Relaxed structures: Pm-3m ScAl3(100) on Immm V3B4(110)

5 cells of ScAl3(100) on 3 of V3B4(110), with [02-1] along [3-3-1]; the film is strained by +1.9% and −1.5% in the plane and +0.1% along its normal. The learned potential PET-MAD placed the film on the substrate, for up to three pairs of terminations. DFT then relaxed up to 6 Å on each side of the interface, with the rest of the substrate held and the rest of the film rigid, and the same atoms of each slab alone.

The interface (45 Al, 60 B, 15 Sc and 45 V atoms), relaxed in r2SCAN+rVV10:
165
Lattice="6.3525 6.574 0 -6.3525 6.574 0 0 0 35.84" pbc="T T F"
B -0.211 0.826 7.126
B -2.329 5.748 7.128
B 1.906 5.748 7.128
B -2.329 7.4 7.126
B 1.906 7.4 7.126
B -0.211 12.322 7.128
V -4.518 6.574 7.26
V -0.283 6.574 7.26
V 3.952 6.574 7.26
B -1.292 1.824 8.007
B -3.411 4.751 8.008
B 0.824 4.751 8.008
B -3.41 8.398 8.007
B 0.825 8.398 8.007
B -1.294 11.325 8.008
V 0.82 2.446 8.187
V -1.298 4.129 8.188
V 2.937 4.129 8.188
V -1.298 9.02 8.187
V 2.937 9.02 8.187
V 0.819 10.703 8.188
B -4.402 5.703 9.21
B -0.167 5.703 9.21
B 4.068 5.703 9.21
B -4.402 7.445 9.209
B -0.167 7.445 9.209
B 4.068 7.445 9.209
V -2.303 6.572 9.254
V 1.932 6.572 9.254
V 6.167 6.572 9.254
V -1.21 2.473 10.247
V -3.327 4.101 10.247
V 0.908 4.101 10.247
V -3.327 9.047 10.247
V 0.908 9.047 10.247
V -1.209 10.675 10.247
B 0.904 1.796 10.259
B -1.213 4.778 10.259
B 3.022 4.778 10.259
B -1.214 8.37 10.259
B 3.021 8.37 10.259
B 0.904 11.352 10.259
B -0.126 0.861 11.322
B -2.243 5.713 11.322
B 1.992 5.713 11.322
V -4.359 6.574 11.33
V -0.124 6.574 11.33
V 4.111 6.574 11.33
B -2.244 7.435 11.322
B 1.991 7.435 11.322
B -0.126 12.287 11.322
B -1.168 1.793 12.374
V 0.957 2.465 12.368
V -1.16 4.104 12.359
V 3.075 4.104 12.36
B -3.278 4.768 12.37
B 0.954 4.772 12.363
B -3.277 8.373 12.371
B 0.96 8.376 12.388
V -1.155 9.04 12.378
V 3.071 9.037 12.387
V 0.956 10.674 12.365
B -1.166 11.345 12.368
B -4.312 5.702 13.424
B -0.074 5.71 13.428
B 4.151 5.707 13.438
V -2.188 6.571 13.43
V 2.038 6.574 13.446
V 6.268 6.571 13.422
B -4.313 7.43 13.425
B -0.071 7.441 13.445
B 4.147 7.434 13.452
B 1 1.786 14.484
V -1.108 2.467 14.491
V -3.228 4.105 14.497
V 0.999 4.085 14.456
B -1.118 4.779 14.469
B 3.097 4.781 14.468
B -1.105 8.372 14.522
B 3.111 8.362 14.538
V -3.23 9.026 14.496
V 1.016 9.033 14.549
V -1.126 10.668 14.477
B 0.99 11.342 14.467
B -0.047 0.834 15.542
V -4.265 6.555 15.467
V -0.011 6.565 15.491
V 4.185 6.552 15.536
B -0.064 12.273 15.537
B -2.109 5.712 15.592
B 2.09 5.696 15.617
B -2.096 7.414 15.603
B 2.105 7.418 15.677
B -1.107 1.77 16.525
V 3.121 3.977 16.465
V -1.026 4.075 16.519
B 1.014 4.728 16.532
V 1.031 10.73 16.534
V 1.053 2.35 16.642
B -3.19 4.829 16.607
B -3.197 8.274 16.57
B -1.125 11.317 16.575
B 1.046 8.352 16.727
V -1.06 9.045 16.675
V 3.184 9.109 16.662
Al 6.242 6.471 17.727
Al -3.916 6.597 18.073
Al -0.126 6.416 18.195
Al 2.63 7.213 18.375
Al 1.18 3.997 18.545
Al 4.139 4.954 18.518
Al -1.099 2.309 18.578
Al -2.38 4.592 18.648
Al -2.951 8.984 18.588
Al 1.358 9.577 18.668
Sc 0.924 1.51 20.384
Al 4.7 6.735 20.465
Sc -1.912 6.818 20.509
Al -4.322 5.317 20.565
Sc 2.09 5.493 20.649
Sc -0.499 10.604 20.601
Al -0.49 4.171 20.654
Al 0.741 7.965 20.655
Sc 3.33 9.278 20.659
Al -3.032 9.459 21.037
Al -1.079 2.114 22.616
Al -2.422 4.771 22.637
Al 0.113 6.076 22.63
Al -3.7 7.358 22.645
Al 0.161 12.665 22.571
Al 1.36 3.475 22.68
Al 4.006 4.846 22.681
Al 2.693 7.388 22.661
Al -1.093 8.677 22.672
Al 1.411 10.014 22.653
Sc 0.781 1.478 24.7
Al -0.486 4.108 24.701
Al -4.297 5.423 24.701
Sc 2.052 5.422 24.7
Sc -1.76 6.737 24.7
Al 4.596 6.738 24.701
Al 0.785 8.053 24.701
Al -3.027 9.367 24.701
Sc 3.322 9.367 24.7
Sc -0.489 10.682 24.7
Al -1.12 2.139 26.769
Al 1.423 3.451 26.772
Al -2.388 4.766 26.772
Al 3.963 4.769 26.769
Al 0.151 6.084 26.769
Al -3.661 7.398 26.769
Al 2.694 7.396 26.772
Al -1.118 8.71 26.772
Al 1.422 10.028 26.769
Al 0.153 12.655 26.772
Sc 0.781 1.48 28.777
Al -0.487 4.111 28.801
Al -4.299 5.426 28.801
Sc 2.051 5.425 28.777
Sc -1.76 6.739 28.777
Al 4.595 6.741 28.801
Al 0.783 8.056 28.801
Al -3.028 9.371 28.801
Sc 3.322 9.369 28.777
Sc -0.49 10.684 28.777

The strained slab of Pm-3m ScAl3(100) alone (45 Al and 15 Sc atoms), relaxed in r2SCAN+rVV10:
60
Lattice="6.3525 6.574 0 -6.3525 6.574 0 0 0 24" pbc="T T F"
Al -1.133 2.109 6.843
Al 3.95 4.739 6.843
Al 0.138 6.053 6.843
Al -3.674 7.368 6.843
Al 1.408 9.998 6.843
Al 1.409 3.423 6.851
Al -2.403 4.738 6.851
Al 2.679 7.367 6.851
Al -1.132 8.682 6.851
Al 0.138 12.626 6.851
Al -0.497 4.08 8.904
Al -4.309 5.395 8.904
Al 4.585 6.71 8.904
Al 0.773 8.024 8.904
Al -3.038 9.339 8.904
Sc 0.773 1.451 8.975
Sc 2.044 5.395 8.975
Sc -1.768 6.71 8.975
Sc 3.314 9.339 8.975
Sc -0.497 10.654 8.975
Al -1.133 2.108 10.993
Al 1.409 3.422 10.99
Al -2.403 4.737 10.99
Al 3.95 4.738 10.993
Al 0.138 6.053 10.993
Al -3.674 7.367 10.993
Al 2.679 7.367 10.99
Al -1.132 8.682 10.99
Al 1.409 9.997 10.993
Al 0.138 12.626 10.99
Sc 0.773 1.45 13.035
Al -0.494 4.08 13.036
Al -4.306 5.395 13.036
Sc 2.043 5.394 13.035
Sc -1.768 6.709 13.035
Al 4.588 6.71 13.036
Al 0.776 8.025 13.036
Al -3.035 9.339 13.036
Sc 3.314 9.339 13.035
Sc -0.498 10.654 13.035
Al -1.128 2.111 15.103
Al 1.415 3.423 15.106
Al -2.397 4.738 15.106
Al 3.954 4.741 15.103
Al 0.143 6.056 15.103
Al -3.669 7.37 15.103
Al 2.685 7.368 15.106
Al -1.126 8.682 15.106
Al 1.413 10 15.103
Al 0.144 12.627 15.106
Sc 0.773 1.452 17.111
Al -0.496 4.083 17.136
Al -4.307 5.398 17.136
Sc 2.043 5.397 17.111
Sc -1.768 6.712 17.111
Al 4.586 6.713 17.136
Al 0.775 8.028 17.136
Al -3.037 9.343 17.136
Sc 3.314 9.341 17.111
Sc -0.498 10.656 17.111

The interface (45 Al, 60 B, 15 Sc and 45 V atoms), relaxed in r2SCAN+rVV10:
165
Lattice="6.3525 6.574 0 -6.3525 6.574 0 0 0 35.84" pbc="T T F"
B -0.211 0.826 7.067
B -2.329 5.748 7.069
B 1.906 5.748 7.069
B -2.329 7.4 7.067
B 1.906 7.4 7.067
B -0.211 12.322 7.069
V -4.518 6.574 7.202
V -0.283 6.574 7.202
V 3.952 6.574 7.202
B -1.292 1.824 7.948
B -3.411 4.751 7.949
B 0.824 4.751 7.949
B -3.41 8.398 7.948
B 0.825 8.398 7.948
B -1.294 11.325 7.949
V 0.82 2.446 8.128
V -1.298 4.129 8.129
V 2.937 4.129 8.129
V -1.298 9.02 8.128
V 2.937 9.02 8.128
V 0.819 10.703 8.129
B -4.402 5.703 9.152
B -0.167 5.703 9.152
B 4.068 5.703 9.152
V -2.303 6.572 9.195
V 1.932 6.572 9.195
V 6.167 6.572 9.195
B -4.402 7.445 9.15
B -0.167 7.445 9.15
B 4.068 7.445 9.15
B 0.904 1.796 10.2
V -1.21 2.473 10.188
V -3.327 4.101 10.188
V 0.908 4.101 10.188
B -1.213 4.778 10.2
B 3.022 4.778 10.2
B -1.214 8.37 10.2
B 3.021 8.37 10.2
V -3.327 9.047 10.188
V 0.908 9.047 10.188
V -1.209 10.675 10.188
B 0.904 11.352 10.2
B -0.126 0.861 11.263
B -2.243 5.713 11.264
B 1.992 5.713 11.264
V -4.359 6.574 11.271
V -0.124 6.574 11.271
V 4.111 6.574 11.271
B -2.244 7.435 11.263
B 1.991 7.435 11.263
B -0.126 12.287 11.264
B -1.162 1.802 12.314
V 0.96 2.465 12.316
V -1.151 4.108 12.315
V 3.074 4.101 12.312
B -3.28 4.776 12.303
B 0.958 4.774 12.322
B -3.279 8.373 12.314
B 0.956 8.372 12.315
V -1.158 9.037 12.307
V 3.076 9.042 12.315
V 0.958 10.675 12.306
B -1.167 11.347 12.303
B -4.305 5.712 13.377
B -0.069 5.71 13.395
B 4.149 5.714 13.369
V -2.189 6.57 13.38
V 2.039 6.577 13.389
V 6.277 6.574 13.37
B -4.306 7.432 13.382
B -0.071 7.43 13.39
B 4.152 7.441 13.377
B 0.992 1.774 14.427
V -1.115 2.467 14.428
V -3.213 4.102 14.397
B -1.114 4.801 14.446
B 3.095 4.798 14.417
B -1.132 8.337 14.409
B 3.107 8.36 14.448
V -3.233 9.023 14.437
V 1.024 9.04 14.429
V -1.113 10.676 14.406
B 0.992 11.363 14.402
V 1.004 4.112 14.458
V 4.207 6.565 15.415
V -4.239 6.558 15.488
V -0.015 6.598 15.511
B -0.032 12.285 15.546
B -0.038 0.827 15.551
B -2.109 5.732 15.602
B 2.093 5.725 15.611
B -2.109 7.448 15.649
B 2.096 7.445 15.62
V -1.039 9.208 16.347
V 1.038 2.418 16.444
V 3.173 4.073 16.443
B -3.202 4.728 16.418
V 1.084 10.694 16.429
B -1.112 1.75 16.513
V -1.055 4.056 16.514
V 3.167 9.111 16.52
B -1.118 11.363 16.504
B -3.158 8.437 16.639
B 1.025 8.424 16.62
B 1.071 4.742 16.662
Sc 2.478 6.668 18.033
Sc -0.098 12.951 17.995
Al -0.155 5.651 18.488
Al -3.914 7.332 18.516
Al -1.351 2.258 18.59
Sc -1.309 8.236 18.64
Al 1.274 9.495 18.637
Sc 1.454 3.394 18.749
Al 4.206 4.418 18.694
Sc -2.802 4.678 18.71
Al 4.476 6.522 20.461
Al 0.571 1.301 20.577
Al -4.637 5.299 20.589
Al 0.68 7.715 20.581
Al 3.132 9.089 20.604
Al -0.579 10.355 20.643
Al -0.676 3.911 20.657
Al 1.941 5.24 20.654
Al -1.938 6.487 20.664
Al -3.134 9.099 20.687
Al 3.82 4.512 22.644
Al -1.285 1.914 22.655
Sc 1.25 3.218 22.671
Sc -2.581 4.545 22.665
Al 0.002 5.828 22.692
Al -3.862 7.165 22.672
Sc 2.553 7.16 22.675
Sc -1.275 8.427 22.698
Al 1.248 9.773 22.67
Sc -0.04 12.428 22.684
Al 0.617 1.238 24.721
Al -0.652 3.867 24.719
Al -4.463 5.182 24.719
Al 1.887 5.183 24.721
Al -1.925 6.498 24.721
Al 4.43 6.497 24.719
Al 0.619 7.812 24.719
Al -3.193 9.127 24.719
Al 3.158 9.127 24.721
Al -0.654 10.442 24.721
Sc 1.25 3.21 26.744
Sc -2.561 4.525 26.744
Sc 2.521 7.154 26.744
Sc -1.291 8.469 26.744
Sc -0.02 12.414 26.744
Al -1.289 1.897 26.806
Al 3.793 4.526 26.806
Al -0.018 5.841 26.806
Al -3.83 7.156 26.806
Al 1.252 9.785 26.806
Al 0.617 1.238 28.84
Al -0.656 3.872 28.849
Al -4.467 5.186 28.849
Al 1.887 5.182 28.84
Al -1.924 6.497 28.84
Al 4.426 6.501 28.849
Al 0.615 7.816 28.849
Al -3.197 9.131 28.849
Al 3.158 9.127 28.84
Al -0.654 10.441 28.84

The strained slab of Pm-3m ScAl3(100) alone (45 Al and 15 Sc atoms), relaxed in r2SCAN+rVV10:
60
Lattice="6.3525 6.574 0 -6.3525 6.574 0 0 0 24" pbc="T T F"
Sc 1.263 3.205 6.836
Sc -2.549 4.52 6.836
Sc 2.533 7.15 6.836
Sc -1.278 8.465 6.836
Sc -0.008 12.409 6.836
Al -1.278 1.891 6.943
Al 3.804 4.52 6.943
Al -0.008 5.835 6.943
Al -3.819 7.15 6.943
Al 1.263 9.779 6.943
Al 0.627 1.233 8.882
Al -0.643 3.863 8.887
Al -4.455 5.178 8.887
Al 1.898 5.178 8.883
Al -1.914 6.492 8.882
Al 4.439 6.492 8.887
Al 0.627 7.807 8.887
Al -3.184 9.122 8.887
Al 3.168 9.122 8.883
Al -0.643 10.437 8.882
Al -1.279 1.89 10.964
Sc 1.263 3.205 10.957
Sc -2.549 4.52 10.957
Al 3.803 4.52 10.964
Al -0.008 5.835 10.964
Al -3.82 7.15 10.964
Sc 2.533 7.15 10.957
Sc -1.278 8.464 10.957
Al 1.262 9.779 10.964
Sc -0.008 12.409 10.957
Al 0.626 1.233 13.006
Al -0.642 3.862 13.004
Al -4.454 5.177 13.004
Al 1.897 5.178 13.006
Al -1.915 6.492 13.006
Al 4.44 6.492 13.004
Al 0.628 7.807 13.004
Al -3.183 9.121 13.004
Al 3.167 9.122 13.006
Al -0.644 10.437 13.006
Sc 1.26 3.205 15.029
Sc -2.552 4.52 15.029
Sc 2.531 7.149 15.029
Sc -1.281 8.464 15.029
Sc -0.011 12.408 15.029
Al -1.279 1.891 15.091
Al 3.803 4.521 15.091
Al -0.009 5.836 15.091
Al -3.82 7.151 15.091
Al 1.262 9.78 15.091
Al 0.626 1.233 17.125
Al -0.646 3.866 17.135
Al -4.458 5.181 17.135
Al 1.897 5.177 17.125
Al -1.915 6.492 17.125
Al 4.436 6.496 17.135
Al 0.624 7.811 17.135
Al -3.187 9.126 17.135
Al 3.167 9.121 17.125
Al -0.644 10.436 17.125

The interface (45 Al, 60 B, 15 Sc and 45 V atoms), relaxed in r2SCAN+rVV10:
165
Lattice="6.3525 6.574 0 -6.3525 6.574 0 0 0 34.56" pbc="T T F"
B -1.243 1.861 6.624
B -3.36 4.718 6.622
B 0.875 4.718 6.622
B -3.36 8.435 6.624
B 0.875 8.435 6.624
B -1.242 11.292 6.622
V 0.823 2.511 6.707
V -1.296 4.068 6.705
V 2.939 4.068 6.705
V -1.295 9.085 6.707
V 2.94 9.085 6.707
V 0.822 10.642 6.705
B -4.43 5.721 7.516
B -0.195 5.721 7.516
B 4.04 5.722 7.516
B -4.429 7.428 7.513
B -0.194 7.428 7.513
B 4.041 7.428 7.513
V -2.327 6.574 7.706
V 1.908 6.574 7.706
V 6.143 6.574 7.706
B 0.916 1.77 8.716
V -1.216 2.48 8.74
V -3.334 4.094 8.738
V 0.901 4.094 8.738
B -1.202 4.804 8.716
B 3.033 4.804 8.716
B -1.201 8.344 8.716
B 3.034 8.344 8.716
V -3.333 9.054 8.74
V 0.902 9.054 8.74
V -1.216 10.668 8.738
B 0.916 11.378 8.716
B -0.138 0.859 9.765
B -2.255 5.715 9.765
B 1.98 5.715 9.765
V -4.369 6.574 9.768
V -0.134 6.574 9.768
V 4.101 6.574 9.768
B -2.256 7.433 9.765
B 1.979 7.433 9.765
B -0.138 12.289 9.765
B -1.164 1.796 10.831
V 0.952 2.471 10.832
V -1.166 4.103 10.832
V 3.069 4.103 10.832
B -3.282 4.778 10.831
B 0.953 4.778 10.831
B -3.282 8.37 10.831
B 0.953 8.37 10.831
V -1.166 9.045 10.832
V 3.069 9.045 10.832
V 0.951 10.677 10.832
B -1.165 11.352 10.831
B -4.321 5.714 11.876
B -0.089 5.712 11.882
B 4.144 5.711 11.888
V -2.197 6.576 11.875
V 2.033 6.57 11.885
V 6.267 6.577 11.869
B -4.321 7.438 11.877
B -0.087 7.435 11.882
B 4.146 7.433 11.886
B 1 1.811 12.946
V -1.123 2.465 12.944
V -3.24 4.105 12.943
V -3.236 9.043 12.944
V 1.002 9.032 12.944
V -1.125 10.68 12.942
B 0.997 11.342 12.937
V 0.994 4.112 12.951
B -1.123 4.771 12.958
B 3.112 4.766 12.971
B -1.118 8.378 12.954
B 3.117 8.369 12.959
B -0.045 0.87 13.96
B -2.172 5.709 13.982
B 2.073 5.7 14.02
V -4.262 6.57 13.958
V -0.041 6.575 13.99
V 4.201 6.571 14.013
B -2.164 7.449 13.99
B 2.076 7.429 14.004
B -0.051 12.278 13.957
V 1.05 10.698 15.048
B -1.079 1.782 15.076
V 1.027 2.454 15.071
V -1.102 4.109 15.103
V 3.15 4.098 15.129
B -3.207 4.778 15.085
B 1.028 4.766 15.097
B -3.182 8.398 15.104
B 1.049 8.372 15.08
V -1.055 9.05 15.076
V 3.165 9.024 15.079
B -1.081 11.358 15.078
V -6.331 6.566 15.898
B -0.056 5.753 16.02
V 2.076 6.549 16.034
V -2.168 6.588 15.971
B -4.238 7.407 16.032
B 4.237 5.741 16.123
B -4.278 5.755 16.052
B -0.029 7.424 16.083
B 4.216 7.405 16.113
Al 1.367 8.871 17.204
Al -0.509 10.786 17.199
Al -1.269 2.465 17.267
Al 0.815 4.105 17.266
Al -3.11 4.443 17.346
Al -2.485 8.842 17.361
Al 1.26 1.342 17.868
Al 3.146 4.898 17.875
Al -0.673 6.368 17.986
Al 5.271 6.519 18.139
Sc -2.787 6.98 19.694
Al 2.31 3.031 19.796
Al -1.434 4.363 19.796
Al -5.333 5.668 19.808
Al -0.177 8.335 19.792
Sc 2.365 9.662 19.822
Sc 1.132 5.637 19.881
Sc -0.277 1.775 20.027
Al 3.583 7.001 20.041
Sc -1.489 10.903 19.958
Al -3.38 5.04 21.849
Al -2.145 2.422 21.936
Al 0.421 3.723 21.913
Al 2.967 5.007 21.937
Al -0.86 6.343 21.859
Al 5.524 6.309 21.947
Al -4.64 7.621 21.894
Al 1.653 7.671 21.88
Al -2.113 8.918 21.872
Al 0.442 10.285 21.887
Sc -0.213 1.73 23.95
Sc 1.058 5.675 23.95
Sc -2.754 6.99 23.95
Sc 2.328 9.619 23.95
Sc -1.483 10.934 23.95
Al 2.332 3.046 23.95
Al -1.48 4.361 23.95
Al -5.291 5.676 23.95
Al 3.602 6.99 23.95
Al -0.209 8.305 23.95
Al -2.113 2.392 26.018
Al 0.429 3.704 26.021
Al -3.382 5.019 26.021
Al 2.969 5.021 26.018
Al -0.843 6.336 26.018
Al 5.511 6.333 26.021
Al 1.7 7.648 26.021
Al -4.654 7.651 26.018
Al -2.112 8.963 26.021
Al 0.428 10.281 26.018
Sc -0.213 1.733 28.026
Sc 1.057 5.677 28.026
Sc -2.754 6.992 28.026
Sc 2.328 9.622 28.026
Sc -1.483 10.936 28.026
Al 2.33 3.049 28.05
Al -1.481 4.364 28.05
Al -5.293 5.679 28.05
Al 3.601 6.994 28.05
Al -0.211 8.308 28.05
